Relaxed point defects in Cd3Se2S (Cc)

Each is one defect in a periodic cell, named by the atoms that it adds and removes. Nearby atoms may have rearranged, and its site needn't be the most stable one. Unless it was free, the lattice is the bulk crystal's, which may come from another functional.

Na in place of one Cd atom (Cd23NaS8Se16, charge +1), loosely relaxed in r2SCAN+rVV10:
48
Lattice="-6.1317 6.3831 6.943 -6.1317 -6.3831 6.943 8.6005 6.3831 6.9444" pbc="T T T"
Cd -1.057 3.057 3.481
Cd -1.269 -1.057 3.566
S -2.416 1.091 4.316
Se 1.276 3.454 4.592
Cd -2.503 1.179 6.846
Cd -2.219 5.006 6.769
Cd -5.932 -1.224 7.044
Cd 5.04 5.29 7.025
Cd -2.454 -2.934 7.147
Cd 1.239 3.368 7.244
Se -0.04 1.145 7.78
Se -3.792 3.278 7.841
Se -6.42 -3.759 7.864
S -3.596 -0.831 7.907
Se 3.748 3.171 7.875
S -0.073 5.461 7.936
Se -4.216 -4.761 8.037
S 7.298 5.097 8.028
Cd -3.648 -0.859 10.442
Cd 0.163 1.007 10.397
Cd -7.268 1.112 10.518
Cd 3.727 3.147 10.506
Cd -3.648 3.239 10.472
Cd -0.012 5.472 10.507
Cd 0 9.55 10.541
Cd 3.747 7.483 10.58
Cd -3.705 7.656 10.683
S 2.545 1.033 11.07
Se -8.544 -1.135 11.152
Se -1.104 3.189 11.25
Se -1.181 -1.018 11.346
S -4.866 1.179 11.34
Se -4.875 5.398 11.326
S -1.26 7.495 11.321
Se 2.478 5.312 11.357
Se 2.486 9.629 11.4
Se -8.567 3.173 11.48
Cd -1.658 3.142 13.746
Cd -4.933 1.031 13.867
Cd -1.259 7.384 13.866
Cd -4.89 5.374 13.962
Cd 2.241 9.439 14.038
S -2.429 5.283 14.702
Se -6.098 3.186 14.846
Se 1.2 7.177 14.835
Se -2.454 0.991 14.867
Cd -2.47 5.342 17.232
Na -3.44 6.476 20.39

Na in place of one Cd atom (Cd47NaS16Se32, charge -1), relaxed in r2SCAN+rVV10:
96
Lattice="4.8973 0 -13.8867 -14.7323 0 -0.0013 -7.3661 12.7662 -0.0007" pbc="T T T"
Cd -13.511 7.396 -13.887
Cd -6.15 3.242 -13.768
Cd 1.266 3.288 -13.788
Cd -9.775 5.272 -13.768
Cd -2.36 5.308 -13.807
Cd -9.839 9.645 -13.812
Cd -2.498 9.655 -13.779
Cd -13.426 11.749 -13.758
Cd -6.05 11.683 -13.793
Se 0.023 1.08 -12.987
Se -11.019 3.147 -12.96
Se -3.634 3.166 -12.971
S -7.353 5.339 -12.961
S 0.023 5.357 -12.969
Se -3.67 7.424 -12.973
Se -11.035 7.461 -12.975
Se -7.354 9.526 -12.979
Se -14.711 9.558 -12.976
S -11.01 11.719 -12.963
Se -7.32 1.086 -12.925
S -3.72 11.641 -12.918
Cd 0.092 1.069 -10.354
Cd -11.083 3.133 -10.37
Cd -7.386 5.367 -10.423
Cd 0.002 5.403 -10.434
Cd -7.374 9.484 -10.351
Cd -11.048 11.778 -10.425
Cd -3.706 11.758 -10.431
Cd -7.267 1.076 -10.334
Cd -3.691 3.111 -10.341
Cd -3.609 7.439 -10.341
Cd -10.973 7.466 -10.345
Cd -14.763 9.519 -10.346
S -4.874 1.041 -9.476
S 2.477 1.044 -9.491
Se -8.586 3.214 -9.481
Se -1.19 3.228 -9.514
Se -12.263 5.336 -9.493
Se -4.903 5.3 -9.492
S -8.578 7.418 -9.491
S -1.212 7.431 -9.492
Se -12.26 9.615 -9.499
Se -4.889 9.577 -9.488
Se -15.956 11.706 -9.485
Se -8.567 11.689 -9.513
Cd -12.28 0.996 -6.96
Cd -15.96 7.38 -6.951
Cd -4.924 0.995 -6.944
Cd -8.618 3.27 -6.859
Cd -1.23 3.275 -6.877
Cd -12.186 5.344 -6.866
Cd -4.828 5.306 -6.854
Cd -8.595 7.381 -6.95
Cd -4.915 9.623 -6.868
Cd -12.287 9.66 -6.864
Cd -15.89 11.701 -6.86
Cd -8.506 11.698 -6.874
Se -2.444 1.076 -6.07
Se -13.46 3.187 -6.068
S -6.103 11.704 -6.064
Se -9.813 1.073 -6.004
Se -6.12 3.16 -6.017
S -2.43 5.343 -6.017
S -9.798 5.353 -6.007
Se -6.124 7.441 -6.01
Se -13.489 7.471 -6.011
Se -17.157 9.541 -6.013
Se -9.791 9.551 -6.022
S -13.492 11.727 -6.016
Cd -9.825 5.38 -3.461
Cd -2.44 5.378 -3.464
Cd -13.499 11.775 -3.47
Cd -6.14 11.783 -3.519
Cd -9.76 1.067 -3.361
Cd -2.351 1.073 -3.428
Cd -13.511 3.108 -3.43
Cd -6.139 3.109 -3.379
Cd -13.424 7.443 -3.367
Cd -6.055 7.461 -3.368
Cd -17.208 9.511 -3.374
Cd -9.819 9.509 -3.377
S 0.033 1.046 -2.71
Se -3.649 3.213 -2.553
Se -7.342 5.309 -2.558
Se -14.703 9.607 -2.561
Se -11.028 11.706 -2.557
S -7.351 1.038 -2.547
Se -11.024 3.229 -2.535
Se -14.701 5.305 -2.539
S -11.019 7.43 -2.547
S -3.652 7.417 -2.547
Se -7.324 9.611 -2.543
Se -18.41 11.689 -2.529
Na -14.722 0.905 -0.1
Cd -7.348 0.993 -0.001
Cd -11.045 7.363 0

One interstitial H atom (Cd24HS8Se16, charge +1), loosely relaxed in r2SCAN+rVV10:
49
Lattice="-6.1317 6.3831 6.943 -6.1317 -6.3831 6.943 8.6005 6.3831 6.9444" pbc="T T T"
Cd -1.194 -0.986 3.465
Cd -1.255 3.143 3.571
S -2.434 1.039 4.348
Se 1.235 3.162 4.401
Cd -2.382 1.155 6.849
Cd -6.122 3.299 6.987
Cd 1.226 3.277 7.04
Cd -2.381 5.318 7.019
Cd 5.043 5.315 7.058
S 0.018 5.35 7.827
Se 0.057 1.075 7.865
Se -3.654 3.179 7.877
Se 3.72 3.189 7.854
S 7.428 5.345 7.875
S -3.277 -1.032 8.026
H -2.039 -1.026 8.503
Cd -0.006 5.387 10.351
Cd -7.295 1.057 10.532
Cd 0.066 1.072 10.506
Cd -3.661 3.126 10.511
Cd 3.668 3.055 10.478
Cd -3.562 7.429 10.515
Cd 3.768 7.504 10.487
Cd -0.034 9.493 10.507
Cd -3.746 -0.999 10.666
Se 2.51 5.308 11.245
Se -8.593 -1.067 11.328
S 2.471 1.015 11.316
Se -8.567 3.236 11.281
Se -1.17 3.234 11.338
Se -4.871 5.309 11.336
S -1.174 7.404 11.346
Se 2.472 9.616 11.314
Se -1.2 -1.071 11.367
S -4.907 1.092 11.361
Cd 1.977 5.311 13.749
Cd 2.488 0.961 13.839
Cd -4.899 1.012 13.909
Cd -8.532 3.115 13.874
Cd -1.244 7.414 13.889
Cd -1.263 3.232 13.973
Cd -4.787 5.321 13.965
Se -2.424 1.044 14.804
Se -9.802 1.057 14.821
Se 1.263 3.096 14.817
Se -6.074 3.178 14.814
S -2.39 5.343 14.79
Se 1.258 7.514 14.829
Cd -2.457 5.38 17.322

One interstitial H atom (Cd48HS16Se32, charge -1), relaxed in r2SCAN+rVV10:
97
Lattice="4.8973 0 -13.8867 -14.7323 0 -0.0013 -7.3661 12.7662 -0.0007" pbc="T T T"
Cd -9.723 5.237 -13.854
Cd -5.987 11.775 -13.855
Cd -6.148 3.274 -13.782
Cd 1.22 3.287 -13.786
Cd -2.373 5.306 -13.782
Cd -2.474 9.658 -13.783
Cd -13.418 11.696 -13.801
Cd -9.793 9.615 -13.399
Se -11.106 7.318 -13.097
Se -7.16 9.571 -13.081
Se 0.023 1.086 -12.959
Se -11.023 3.135 -12.951
S -7.342 5.346 -12.957
Se -14.703 9.549 -12.957
Se -7.334 1.07 -12.949
Se -3.653 3.165 -12.948
S 0.008 5.338 -12.932
Se -3.634 7.45 -12.932
S -11.049 11.796 -12.95
S -3.622 11.752 -12.945
H -9.711 9.453 -11.257
Cd -10.742 7.835 -10.51
Cd -7.713 9.506 -10.48
Cd -7.326 5.327 -10.403
Cd 0.097 5.472 -10.382
Cd -11.018 11.731 -10.405
Cd -3.752 11.767 -10.392
Cd -7.27 1.029 -10.309
Cd 0.112 1.134 -10.314
Cd -3.652 3.104 -10.309
Cd -11.088 3.251 -10.308
Cd -3.673 7.541 -10.283
Cd -14.798 9.501 -10.321
Se -12.137 5.552 -9.579
Se -5.082 9.645 -9.554
S -4.873 1.04 -9.474
S 2.509 1.115 -9.496
Se -8.572 3.183 -9.501
Se -1.152 3.298 -9.505
Se -4.85 5.311 -9.487
S -1.255 7.437 -9.473
Se -15.995 11.698 -9.477
S -8.487 7.314 -9.396
Se -12.341 9.665 -9.425
Se -8.558 11.804 -9.436
Cd -12.261 1.015 -6.962
Cd -12.17 5.393 -6.962
Cd -4.899 0.998 -6.94
Cd -8.591 3.282 -6.872
Cd -1.209 3.305 -6.876
Cd -4.808 5.337 -6.853
Cd -15.946 7.415 -6.936
Cd -8.561 7.369 -6.89
Cd -4.901 9.68 -6.936
Cd -12.292 9.668 -6.808
Cd -15.858 11.705 -6.842
Cd -8.483 11.722 -6.819
Se -13.428 3.219 -6.086
Se -9.789 1.086 -6.017
Se -2.416 1.114 -6.031
Se -6.095 3.182 -6.025
S -9.804 5.336 -6.012
S -2.413 5.366 -6.01
Se -13.484 7.469 -5.972
Se -6.078 7.489 -6.015
Se -17.161 9.569 -5.996
Se -9.775 9.559 -6.024
S -6.081 11.747 -6.01
S -13.477 11.751 -5.964
Cd -13.461 3.123 -3.459
Cd -9.813 5.378 -3.482
Cd -2.431 5.418 -3.466
Cd -6.108 11.778 -3.47
Cd -9.715 1.067 -3.383
Cd -2.339 1.125 -3.4
Cd -6.129 3.139 -3.395
Cd -6.055 7.48 -3.389
Cd -9.823 9.519 -3.386
Cd -13.528 11.724 -3.413
Cd -13.44 7.531 -3.32
Cd -17.098 9.507 -3.349
S -7.318 1.061 -2.551
S 0.06 1.065 -2.564
Se -14.672 5.302 -2.6
S -11.004 7.424 -2.575
S -3.659 7.451 -2.579
Se -11.004 11.742 -2.596
Se -10.996 3.215 -2.535
Se -3.639 3.254 -2.538
Se -7.337 5.331 -2.542
Se -7.331 9.628 -2.535
Se -18.37 11.693 -2.55
Se -14.678 9.627 -2.319
Cd -14.687 1.002 -0.015
Cd -7.343 1.012 -0.015
Cd -10.976 7.336 -0.037
Cd -18.474 7.361 -0.046

One interstitial Cu atom (Cd48CuS16Se32, charge +1), relaxed in r2SCAN+rVV10:
97
Lattice="4.8973 0 -13.8867 -14.7323 0 -0.0013 -7.3661 12.7662 -0.0007" pbc="T T T"
Cd -6.169 3.28 -13.791
Cd 1.202 3.262 -13.8
Cd -9.752 5.288 -13.816
Cd -2.385 5.311 -13.805
Cd -9.845 9.659 -13.809
Cd -2.469 9.652 -13.8
Cd -13.447 11.715 -13.811
Cd -6.041 11.706 -13.816
Se -7.363 1.082 -12.958
Se 0 1.054 -12.969
Se -11.038 3.152 -12.963
Se -3.673 3.169 -12.961
S 0.007 5.332 -12.956
S -7.367 5.364 -12.956
Se -11.046 7.448 -13.009
Se -3.665 7.456 -12.962
Se -14.695 9.543 -12.973
Se -7.337 9.543 -13.013
S -11.04 11.734 -12.983
S -3.659 11.724 -12.955
Cd -11.099 11.859 -10.479
Cd 0.089 1.098 -10.357
Cd -0.039 5.347 -10.426
Cd -7.381 5.397 -10.432
Cd -11.083 7.297 -10.416
Cd -14.792 9.493 -10.366
Cd -7.197 9.493 -10.421
Cd -3.641 11.78 -10.424
Cd -7.302 1.105 -10.331
Cd -11.071 3.068 -10.34
Cd -3.729 3.141 -10.338
Cd -3.569 7.428 -10.336
S 2.458 1.003 -9.482
S -4.91 1.066 -9.477
Se -1.234 3.189 -9.481
Se -8.586 3.255 -9.486
Se -12.31 5.233 -9.459
Se -4.923 5.337 -9.484
S -1.179 7.41 -9.481
Se -12.216 9.611 -9.461
Se -4.797 9.601 -9.461
Se -8.596 11.643 -9.463
Se -15.907 11.7 -9.48
S -8.622 7.491 -9.448
Cu -9.774 9.482 -9.306
Cd -12.278 0.995 -6.937
Cd -4.919 1 -6.934
Cd -15.971 7.371 -6.938
Cd -8.586 7.354 -6.861
Cd -8.607 3.267 -6.848
Cd -1.244 3.275 -6.844
Cd -12.204 5.305 -6.818
Cd -4.83 5.312 -6.844
Cd -12.332 9.659 -6.784
Cd -4.914 9.656 -6.824
Cd -15.889 11.705 -6.838
Cd -8.498 11.728 -6.786
Se -9.811 1.078 -6.015
Se -2.45 1.084 -6.012
Se -13.485 3.152 -6.019
Se -6.114 3.166 -6.024
S -9.81 5.331 -6
S -2.44 5.343 -6.011
Se -13.499 7.445 -6.01
Se -6.11 7.458 -6.01
Se -17.15 9.544 -6.019
Se -9.802 9.554 -6.028
S -13.496 11.745 -5.998
S -6.107 11.727 -6
Cd -9.823 5.376 -3.456
Cd -2.461 5.383 -3.468
Cd -13.512 11.78 -3.454
Cd -6.136 11.773 -3.455
Cd -9.746 1.077 -3.376
Cd -2.374 1.077 -3.374
Cd -13.517 3.105 -3.385
Cd -6.147 3.116 -3.391
Cd -13.426 7.446 -3.369
Cd -6.058 7.45 -3.371
Cd -17.196 9.494 -3.384
Cd -9.829 9.496 -3.369
Se -14.717 5.302 -2.556
S -11.026 7.42 -2.554
S -3.661 7.421 -2.55
Se -18.391 11.693 -2.553
Se -11.029 11.696 -2.558
S -7.35 1.05 -2.547
S 0.019 1.036 -2.542
Se -11.03 3.22 -2.535
Se -3.659 3.22 -2.542
Se -7.347 5.309 -2.548
Se -14.701 9.603 -2.549
Se -7.335 9.603 -2.544
Cd -14.728 0.993 -0.008
Cd -7.371 1.017 -0.016
Cd -18.434 7.358 -0.021
Cd -11.024 7.362 -0.022

One interstitial Ag atom (AgCd48S16Se32, charge +1), relaxed in r2SCAN+rVV10:
97
Lattice="4.8973 0 -13.8867 -14.7323 0 -0.0013 -7.3661 12.7662 -0.0007" pbc="T T T"
Cd -9.689 5.198 -13.854
Cd -9.748 9.669 -13.878
Cd -2.616 9.654 -13.86
Cd -13.489 11.782 -13.879
Cd -6.154 3.28 -13.821
Cd 1.198 3.264 -13.817
Cd -2.388 5.309 -13.813
Cd -6.067 11.711 -13.812
Se -7.382 1.107 -12.957
Se 0.01 1.072 -12.959
Se -11.047 3.15 -12.961
Se -3.672 3.169 -12.96
S -7.344 5.345 -12.955
S 0.002 5.328 -12.958
Se -11.005 7.402 -13.009
Se -3.682 7.441 -12.96
Se -14.787 9.537 -13.013
Se -7.311 9.544 -12.959
S -3.681 11.743 -12.956
S -11.024 11.769 -12.969
Ag -12.242 9.631 -12.12
Cd -7.364 5.379 -10.413
Cd -0.017 5.37 -10.419
Cd -3.696 11.772 -10.414
Cd -7.3 1.082 -10.322
Cd 0.083 1.075 -10.323
Cd -11.064 3.102 -10.328
Cd -3.697 3.123 -10.328
Cd -10.942 7.379 -10.3
Cd -3.617 7.448 -10.323
Cd -14.812 9.493 -10.304
Cd -7.369 9.488 -10.326
Cd -11.014 11.836 -10.342
S 2.472 1.035 -9.489
S -4.91 1.06 -9.48
Se -8.576 3.227 -9.493
Se -1.208 3.211 -9.491
Se -12.281 5.288 -9.489
Se -4.898 5.31 -9.488
S -8.562 7.419 -9.488
S -1.218 7.403 -9.493
Se -4.88 9.604 -9.495
Se -15.952 11.706 -9.495
Se -8.551 11.688 -9.482
Se -12.252 9.587 -9.42
Cd -12.282 0.993 -6.951
Cd -15.976 7.37 -6.951
Cd -4.914 1.012 -6.935
Cd -8.61 3.274 -6.859
Cd -1.242 3.267 -6.858
Cd -4.833 5.314 -6.853
Cd -8.593 7.365 -6.944
Cd -4.926 9.654 -6.862
Cd -15.89 11.701 -6.855
Cd -12.193 5.3 -6.85
Cd -8.51 11.708 -6.841
Cd -12.296 9.653 -6.719
Se -9.809 1.077 -6.035
Se -2.443 1.074 -6.022
Se -13.481 3.156 -6.033
Se -6.119 3.17 -6.026
S -9.804 5.344 -6.018
S -2.438 5.338 -6.025
Se -13.501 7.436 -6.027
Se -6.121 7.457 -6.031
Se -17.161 9.543 -6.04
Se -9.78 9.542 -6.029
S -13.496 11.747 -6.018
S -6.115 11.726 -6.024
Cd -9.824 5.387 -3.481
Cd -2.465 5.374 -3.491
Cd -13.497 11.79 -3.48
Cd -6.152 11.783 -3.492
Cd -9.741 1.086 -3.407
Cd -2.377 1.069 -3.39
Cd -13.515 3.105 -3.406
Cd -6.15 3.12 -3.399
Cd -13.415 7.44 -3.392
Cd -6.066 7.439 -3.401
Cd -17.204 9.488 -3.414
Cd -9.836 9.493 -3.397
S -7.351 1.045 -2.562
S 0.018 1.042 -2.551
Se -11.026 3.224 -2.559
Se -3.659 3.216 -2.556
Se -14.719 5.305 -2.576
Se -7.353 5.308 -2.553
S -11.027 7.422 -2.553
S -3.664 7.418 -2.574
Se -14.702 9.606 -2.598
Se -7.334 9.603 -2.578
Se -18.396 11.695 -2.599
Se -11.029 11.69 -2.556
Cd -18.444 7.317 -0.06
Cd -14.743 0.998 -0.021
Cd -7.325 1.071 -0.041
Cd -11.043 7.367 -0.02

One interstitial Mg atom (Cd24MgS8Se16, charge +2), relaxed in r2SCAN+rVV10:
49
Lattice="-6.1317 6.3831 6.943 -6.1317 -6.3831 6.943 8.6005 6.3831 6.9444" pbc="T T T"
Cd -1.248 -1.009 3.458
Cd -1.233 3.102 3.502
S -2.424 1.048 4.339
Se 1.262 3.225 4.309
Cd -2.522 0.91 6.827
Cd 1.418 3.269 6.883
Cd -2.481 5.465 6.882
Cd -2.467 -3.1 7.007
Cd -6.043 -1.075 7.034
Cd 5.051 5.328 7.038
S -3.653 -1.047 7.871
Se 0.014 1.13 7.865
Se -3.602 3.176 7.894
Se 3.795 3.178 7.884
S -0.043 5.221 7.916
S 7.439 5.358 7.871
Mg -1.196 3.215 8.734
Cd -3.661 -0.983 10.398
Cd -7.284 1.089 10.495
Cd 3.703 3.108 10.507
Cd -3.561 7.454 10.509
Cd 3.779 7.457 10.471
Cd 0.041 9.509 10.53
Cd 0.172 0.947 10.594
Cd -3.849 3.117 10.625
Cd 0.098 5.51 10.556
Se -8.549 -1.082 11.252
S 2.541 1.036 11.345
Se -8.541 3.222 11.334
Se -1.194 3.209 11.288
Se 2.55 5.312 11.344
Se 2.541 9.607 11.327
Se -1.209 -1.099 11.351
S -4.907 0.986 11.383
Se -4.911 5.368 11.362
S -1.191 7.467 11.37
Cd -4.93 0.991 13.911
Cd 2.465 1.013 13.881
Cd -1.171 7.39 13.907
Cd 2.366 9.656 13.927
Cd -4.809 5.221 13.972
Cd -1.268 3.265 14.077
Se -2.453 1.043 14.777
Se -9.811 1.126 14.83
Se -6.12 3.137 14.837
Se 1.246 3.17 14.755
S -2.435 5.374 14.784
Se 1.305 7.452 14.811
Cd -2.434 5.39 17.33

One interstitial Cl atom (Cd24ClS8Se16, charge -1), relaxed in r2SCAN+rVV10:
49
Lattice="-6.1317 6.3831 6.943 -6.1317 -6.3831 6.943 8.6005 6.3831 6.9444" pbc="T T T"
Cd -1.27 -0.984 3.472
Cd -1.214 3.12 3.528
S -2.441 1.071 4.338
Se 1.277 3.213 4.355
Cd -2.532 0.946 6.867
Cd -6.138 -5.372 6.99
Cd -6.159 3.27 7.016
Cd 1.203 3.254 6.984
Cd -2.444 5.343 6.968
Cd 5.057 5.331 6.989
Cd -2.441 -3.109 7.051
Cd -6.055 -1.07 7.128
Se -0.086 0.948 7.721
Se 3.871 3.158 7.737
S -0.075 5.439 7.734
Se -3.657 3.152 7.81
S -3.656 -1.068 7.907
S 7.421 5.346 7.887
Cl 1.243 3.223 9.579
Cd -3.665 -0.985 10.436
Cd -3.766 3.107 10.444
Cd -0.004 5.346 10.397
Cd -7.326 1.072 10.524
Cd 0.063 1.098 10.476
Cd 3.686 3.146 10.497
Cd -3.581 7.432 10.505
Cd 3.75 7.499 10.519
Cd -0.03 9.49 10.483
Se -8.588 -1.095 11.281
Se -1.183 -1.057 11.3
S -4.919 1.029 11.296
Se -4.918 5.315 11.276
S -1.181 7.395 11.299
Se 2.455 9.63 11.328
S 2.534 0.975 11.442
Se -8.557 3.233 11.36
Se -1.385 3.216 11.457
Se 2.549 5.438 11.489
Cd -4.913 1.004 13.833
Cd -1.16 7.353 13.839
Cd -4.821 5.292 13.909
Cd -1.345 3.252 14.052
Se -2.46 1.008 14.83
Se -9.796 1.101 14.822
Se -6.075 3.158 14.795
Se 1.204 3.165 14.792
S -2.45 5.388 14.815
Se 1.274 7.468 14.844
Cd -2.472 5.397 17.353

One interstitial Cl atom (Cd24ClS8Se16, charge +1), relaxed in r2SCAN+rVV10:
49
Lattice="-6.1317 6.3831 6.943 -6.1317 -6.3831 6.943 8.6005 6.3831 6.9444" pbc="T T T"
Cd -1.409 -0.992 3.287
S -2.473 1.089 4.183
Se 1.24 3.394 4.281
Se 0.633 0.076 5.78
Cd -2.536 1.013 6.696
Cd -6.041 -5.418 6.892
Cd -6.034 -1.05 6.946
Cd 1.27 3.459 6.902
Cd 4.973 5.282 6.883
Cd -2.509 -3.1 6.963
Cd -2.376 5.4 7.046
Se -3.652 3.169 7.629
S -3.628 -0.987 7.743
S 7.356 5.357 7.712
Se -0.073 1.311 7.762
Se 3.72 3.145 7.786
S 0.019 5.403 7.844
Cd -3.491 2.835 10.197
Cd -3.669 -0.899 10.265
Cd -7.38 -3.211 10.391
Cd -7.274 1.077 10.412
Cd 3.717 3.132 10.421
Cl -4.861 5.057 10.356
Cd 0.035 5.362 10.366
Cd 3.704 7.471 10.384
Cd 0.235 0.942 10.472
Cd -3.681 7.533 10.639
Cd -0.087 9.36 10.574
Se -1.205 -1.104 11.192
Se -1.109 3.123 11.188
S 2.593 1.024 11.279
S -4.885 1.083 11.274
Se -8.518 3.226 11.283
Se 2.504 5.307 11.259
Se 2.437 9.583 11.274
Se -8.49 -1.042 11.357
S -1.282 7.283 11.36
Cd -4.869 0.971 13.802
Cd -1.076 3.13 13.838
Cd -1.251 7.329 13.889
Cd 2.403 9.641 13.914
Cd -4.483 4.753 14.32
Se -2.408 1.043 14.693
Se 1.375 3.145 14.711
Se 1.252 7.439 14.74
Se -9.769 1.126 14.882
Se -6.198 2.977 14.879
S -2.157 5.188 14.894
Cd -2.349 5.318 17.44

One interstitial Cl atom (Cd48ClS16Se32, atomic moments summing to 0.7 μB), relaxed in r2SCAN+rVV10:
97
Lattice="4.8973 0 -13.8867 -14.7323 0 -0.0013 -7.3661 12.7662 -0.0007" pbc="T T T"
Cd -9.88 9.683 -13.87
Cd -6.167 3.268 -13.8
Cd 1.194 3.284 -13.803
Cd -9.742 5.269 -13.833
Cd -2.4 5.318 -13.8
Cd -2.501 9.661 -13.8
Cd -13.495 11.725 -13.841
Cd -6.044 11.746 -13.824
Se -11.122 7.339 -13.066
Se -7.231 9.551 -13.06
S -11.117 11.854 -13.082
Se -7.391 1.095 -12.965
Se -0.008 1.087 -12.967
Se -11.05 3.155 -12.968
Se -3.679 3.193 -12.966
S -7.365 5.338 -12.955
S -0.016 5.34 -12.96
Se -3.674 7.458 -12.964
Se -14.732 9.551 -12.975
S -3.666 11.745 -12.958
Cl -9.821 9.59 -11.239
Cd -7.355 5.342 -10.407
Cd -0.017 5.397 -10.425
Cd -11.07 11.788 -10.449
Cd -3.703 11.789 -10.421
Cd -7.289 1.058 -10.336
Cd 0.101 1.119 -10.328
Cd -11.05 3.121 -10.34
Cd -3.694 3.102 -10.34
Cd -10.976 7.418 -10.303
Cd -3.63 7.43 -10.333
Cd -14.825 9.493 -10.342
Cd -7.353 9.475 -10.291
S -4.899 1.045 -9.494
S 2.489 1.063 -9.49
Se -8.568 3.19 -9.494
Se -1.207 3.242 -9.495
Se -12.282 5.29 -9.493
Se -4.883 5.282 -9.492
S -1.244 7.407 -9.494
Se -4.86 9.606 -9.496
Se -15.97 11.705 -9.495
S -8.513 7.305 -9.389
Se -12.4 9.608 -9.399
Se -8.52 11.811 -9.385
Cd -12.286 0.989 -6.953
Cd -4.92 0.998 -6.959
Cd -15.97 7.372 -6.957
Cd -8.611 3.273 -6.867
Cd -1.247 3.273 -6.864
Cd -12.202 5.305 -6.856
Cd -4.837 5.32 -6.861
Cd -8.591 7.347 -6.889
Cd -4.926 9.655 -6.856
Cd -15.885 11.703 -6.86
Cd -12.315 9.652 -6.794
Cd -8.511 11.711 -6.778
Se -9.812 1.079 -6.028
Se -2.457 1.093 -6.009
Se -13.485 3.151 -6.038
Se -6.114 3.168 -6.042
S -9.82 5.319 -5.995
S -2.442 5.343 -6.022
Se -13.503 7.435 -6.013
Se -6.109 7.463 -6.008
Se -17.156 9.544 -6.042
Se -9.802 9.538 -6.01
S -13.497 11.747 -6.01
S -6.103 11.724 -5.997
Cd -9.831 5.366 -3.466
Cd -2.463 5.398 -3.482
Cd -13.513 11.799 -3.476
Cd -6.156 11.774 -3.466
Cd -9.745 1.067 -3.391
Cd -2.383 1.095 -3.38
Cd -13.513 3.097 -3.408
Cd -6.146 3.134 -3.414
Cd -13.428 7.434 -3.381
Cd -6.079 7.458 -3.386
Cd -17.216 9.497 -3.408
Cd -9.85 9.493 -3.373
S -7.344 1.073 -2.578
Se -14.716 5.282 -2.579
S -11.031 7.404 -2.559
S -3.683 7.429 -2.576
Se -14.704 9.608 -2.603
Se -18.414 11.69 -2.585
Se -11.034 11.712 -2.573
S 0.01 1.043 -2.543
Se -11.03 3.207 -2.543
Se -3.663 3.242 -2.546
Se -7.356 5.312 -2.547
Se -7.354 9.609 -2.544
Cd -14.741 1.008 -0.006
Cd -7.374 1.057 -0.043
Cd -11.029 7.338 -0.023
Cd -18.481 7.369 -0.043

One interstitial B atom (BCd24S8Se16, charge +3), relaxed in r2SCAN+rVV10:
49
Lattice="-6.1317 6.3831 6.943 -6.1317 -6.3831 6.943 8.6005 6.3831 6.9444" pbc="T T T"
Cd -1.326 -1.128 3.441
Cd -1.247 3.096 3.642
S -2.386 0.977 4.367
Se 1.26 3.152 4.375
Cd -2.77 0.943 6.809
Cd -2.463 -3.113 7.024
Cd -5.988 -1.091 7.034
Cd 1.383 3.389 6.962
Cd 5.016 5.509 6.972
Cd -6.11 3.212 7.095
Cd -2.312 5.244 7.082
Cd -6.069 -5.409 7.547
Se 3.851 3.311 7.766
S 7.381 5.288 7.834
S -3.616 -1.084 7.927
Se -3.586 3.121 7.901
S 0.068 5.287 7.899
Se 0.442 1.01 7.976
B 2.142 0.489 8.911
Cd 3.757 3.192 10.357
Cd 0.128 5.506 10.4
Cd -3.727 -1.042 10.466
Cd -7.239 1.068 10.471
Cd -3.791 3.078 10.524
Cd 3.798 7.386 10.536
Cd -3.482 7.477 10.514
Cd 0.017 9.567 10.546
Cd -0.317 1.263 10.581
S 2.365 0.95 10.673
Se -4.921 5.358 11.129
Se -1.228 -1.023 11.306
Se -8.454 -1.065 11.399
S -4.881 1.006 11.353
Se -8.577 3.126 11.358
Se -1.312 3.49 11.371
Se 2.533 5.244 11.366
S -1.13 7.459 11.356
Se 2.49 9.493 11.41
Cd -4.986 5.031 13.649
Cd -4.995 0.959 13.861
Cd -1.079 2.963 13.872
Cd -1.13 7.517 13.861
Se -9.678 1.038 14.811
Se 1.289 7.387 14.814
Se -2.535 1.121 14.864
Se -6.133 3.1 14.858
Se 1.281 3.205 14.864
S -2.793 5.753 15.018
Cd -2.277 5.131 17.591

One interstitial B atom (BCd24S8Se16, charge +1), relaxed in r2SCAN+rVV10:
49
Lattice="-6.1317 6.3831 6.943 -6.1317 -6.3831 6.943 8.6005 6.3831 6.9444" pbc="T T T"
Cd -1.423 -1.048 3.441
Cd -1.238 3.028 3.351
Se 1.216 3.237 4.298
S -2.521 1.077 4.355
Cd -1.801 5.087 6.652
Cd -2.28 0.584 6.756
Cd 1.321 3.119 6.921
Cd -6.124 -1.192 6.966
Cd 4.699 5.274 7.029
Cd -2.506 -3.138 7.075
B -4.265 6.114 7.727
S 0.35 5.273 7.816
S -3.736 -1.078 7.87
Se -0.06 1.118 7.924
Se 3.719 3.011 7.892
S 7.038 5.258 7.897
Se -3.959 4.123 7.967
Se -2.744 7.236 8.236
Cd -0.037 5.412 10.335
Cd -3.717 -0.929 10.418
Cd -7.283 1.116 10.498
Cd 3.564 3.06 10.516
Cd 3.661 7.441 10.493
Cd -0.046 9.481 10.52
Cd -0.038 1.058 10.583
Cd -3.771 3.332 10.616
Cd -3.557 7.429 10.833
Se -8.551 -1.122 11.123
Se -1.281 -1.109 11.34
S 2.368 0.993 11.297
S -4.874 1.15 11.278
Se -1.257 3.275 11.277
Se 2.428 5.289 11.292
Se 2.454 9.604 11.342
Se -8.669 3.157 11.401
Se -5.095 5.424 11.468
S -1.123 7.398 11.471
Cd 2.514 0.665 13.833
Cd -4.882 1.102 13.831
Cd -1.178 3.253 13.924
Cd 2.234 9.72 13.938
Cd -1.072 7.306 13.999
Cd -4.804 5.365 14.105
Se 1.342 2.95 14.638
Se -2.459 1.141 14.81
Se -6.106 3.209 14.827
S -2.381 5.3 14.812
Se 1.409 7.409 14.825
Cd -2.524 5.382 17.346
